Relaxed structures: I4/mcm Co2B(101) on P-6m2 WN(0001)

3 cells of Co2B(101) on 7 of WN(0001), with [010] along [1-100]; the film is strained by +2.2% and +0.3% in the plane and −1.4% along its normal. The learned potential PET-MAD placed the film on the substrate, for up to three pairs of terminations. DFT then relaxed up to 6 Å on each side of the interface, with the rest of the substrate held and the rest of the film rigid, and the same atoms of each slab alone.

The interface (21 B, 42 Co, 28 N and 28 W atoms), relaxed in r2SCAN+rVV10:
119
Lattice="0 4.9275 0 -9.9571 -2.4637 0 0 0 35.84" pbc="T T F"
N -9.951 -0.817 7.093
N -7.106 -0.817 7.093
N -4.261 -0.817 7.093
N -8.528 1.647 7.093
N -5.683 1.647 7.093
N -2.838 1.647 7.093
N -1.416 4.111 7.093
W -9.952 -2.46 8.222
W -8.529 0.004 8.222
W -5.684 0.004 8.222
W -2.84 0.004 8.222
W -7.107 2.468 8.222
W -4.262 2.468 8.222
W -1.417 2.468 8.222
N -9.955 -0.819 9.759
N -7.11 -0.819 9.759
N -4.265 -0.819 9.759
N -8.532 1.645 9.759
N -5.687 1.645 9.759
N -2.842 1.645 9.759
N -1.42 4.109 9.759
W -9.956 -2.462 11.13
W -8.533 0.002 11.13
W -5.688 0.002 11.13
W -2.844 0.002 11.13
W -7.111 2.466 11.13
W -4.266 2.466 11.13
W -1.421 2.466 11.13
N -4.263 -0.824 12.532
N -5.689 1.638 12.549
N -9.949 -0.82 12.551
N -7.114 -0.823 12.577
N -8.532 1.647 12.552
N -2.832 1.643 12.554
N -1.407 4.108 12.561
W -8.525 0.025 13.994
W -5.694 0.023 13.988
W -2.82 -0.002 13.964
W -7.085 2.434 14.005
W -4.28 2.433 14.05
W -1.407 2.476 13.994
W -9.942 2.465 14.074
N -9.927 -0.807 15.328
N -4.271 -0.823 15.263
N -2.847 1.643 15.315
N -8.494 1.656 15.337
N -7.109 -0.832 15.421
N -5.702 1.62 15.372
N -1.394 4.102 15.391
W -8.497 0.016 16.833
W -2.956 -0.037 16.759
W -1.41 2.302 16.844
W -5.653 -0.124 16.851
W -7.193 2.478 16.973
W -4.172 2.302 17.507
W -0.427 4.605 17.51
Co -9.225 -1.169 18.77
B -4.064 0.385 18.798
Co -6.03 1.243 18.859
Co -2.594 3.682 18.855
B -0.605 2.907 18.964
Co -2 1.245 19.128
Co -5.404 -1.201 19.235
Co -8.566 1.288 19.171
B -7.337 2.966 19.152
Co -4.031 2.052 20.251
Co -0.675 4.551 20.296
Co -7.37 -0.343 20.389
B -8.672 -2.006 20.591
B -5.406 0.436 20.623
B -2.064 2.876 20.625
Co -3.451 -0.355 20.832
Co -0.111 2.094 20.842
Co -6.759 2.108 20.932
Co -5.432 -1.189 21.922
Co -8.784 1.273 21.913
Co -2.134 1.264 21.894
B -3.466 2.905 22.137
B -6.797 0.446 22.208
B -0.175 0.444 22.172
Co -4.821 1.295 22.435
Co -1.518 3.745 22.43
Co -8.174 -1.19 22.468
Co -3.552 -0.381 23.509
Co -6.871 2.083 23.509
Co -0.233 2.083 23.509
B -8.22 0.449 23.768
B -1.582 0.449 23.768
B -4.901 2.913 23.768
Co -6.251 -0.381 24.026
Co -9.57 2.083 24.026
Co -2.932 2.083 24.026
Co -8.289 -1.185 25.093
Co -4.97 1.279 25.093
Co -1.651 3.743 25.093
B -9.638 0.449 25.351
B -3 0.449 25.351
B -6.319 2.913 25.351
Co -7.669 1.279 25.61
Co -1.031 1.279 25.61
Co -4.35 3.743 25.61
Co -6.388 -0.381 26.677
Co -9.707 2.083 26.677
Co -3.069 2.083 26.677
B -4.418 0.449 26.935
B -7.737 2.913 26.935
B -1.099 2.913 26.935
Co -9.087 -0.381 27.193
Co -2.449 -0.381 27.193
Co -5.768 2.083 27.193
Co -7.806 1.279 28.26
Co -1.168 1.279 28.26
Co -4.487 3.743 28.26
B -9.155 -2.015 28.519
B -5.836 0.449 28.519
B -2.517 2.913 28.519
Co -7.186 -1.185 28.777
Co -3.866 1.279 28.777
Co -0.547 3.743 28.777

The strained slab of I4/mcm Co2B(101) alone (21 B and 42 Co atoms), relaxed in r2SCAN+rVV10:
63
Lattice="0 4.9275 0 -9.9571 -2.4637 0 0 0 23.04" pbc="T T F"
Co -9.232 -1.129 6.556
Co -5.913 1.335 6.556
Co -2.594 3.799 6.556
B -4.022 0.453 6.838
B -7.341 2.917 6.838
B -0.703 2.917 6.838
Co -5.316 -1.176 6.995
Co -8.635 1.288 6.995
Co -1.997 1.288 6.995
Co -7.313 -0.357 8.044
Co -3.994 2.106 8.044
Co -0.675 4.57 8.045
B -8.657 -2.003 8.318
B -5.338 0.46 8.318
B -2.019 2.924 8.318
Co -3.385 -0.353 8.632
Co -6.705 2.111 8.632
Co -0.067 2.111 8.632
Co -5.418 -1.168 9.669
Co -8.737 1.295 9.669
Co -2.099 1.295 9.669
B -6.779 0.457 9.927
B -0.14 0.457 9.927
B -3.459 2.921 9.927
Co -8.126 -1.165 10.19
Co -4.807 1.298 10.19
Co -1.488 3.762 10.19
Co -3.526 -0.365 11.262
Co -6.845 2.099 11.262
Co -0.206 2.099 11.262
B -8.194 0.465 11.52
B -1.556 0.465 11.52
B -4.875 2.929 11.52
Co -6.224 -0.365 11.778
Co -9.543 2.099 11.778
Co -2.905 2.099 11.778
Co -8.262 -1.168 12.845
Co -4.944 1.295 12.845
Co -1.624 3.759 12.845
B -9.612 0.465 13.104
B -2.974 0.465 13.104
B -6.293 2.929 13.104
Co -7.642 1.295 13.362
Co -1.004 1.295 13.362
Co -4.323 3.759 13.362
Co -6.361 -0.365 14.429
Co -9.68 2.099 14.429
Co -3.042 2.099 14.429
B -4.392 0.465 14.687
B -7.711 2.929 14.687
B -1.073 2.929 14.687
Co -9.06 -0.365 14.945
Co -2.422 -0.365 14.945
Co -5.741 2.099 14.945
Co -7.779 1.295 16.013
Co -1.141 1.295 16.013
Co -4.46 3.759 16.013
B -9.129 -1.998 16.271
B -5.81 0.465 16.271
B -2.491 2.929 16.271
Co -7.159 -1.168 16.529
Co -3.84 1.295 16.529
Co -0.521 3.759 16.529
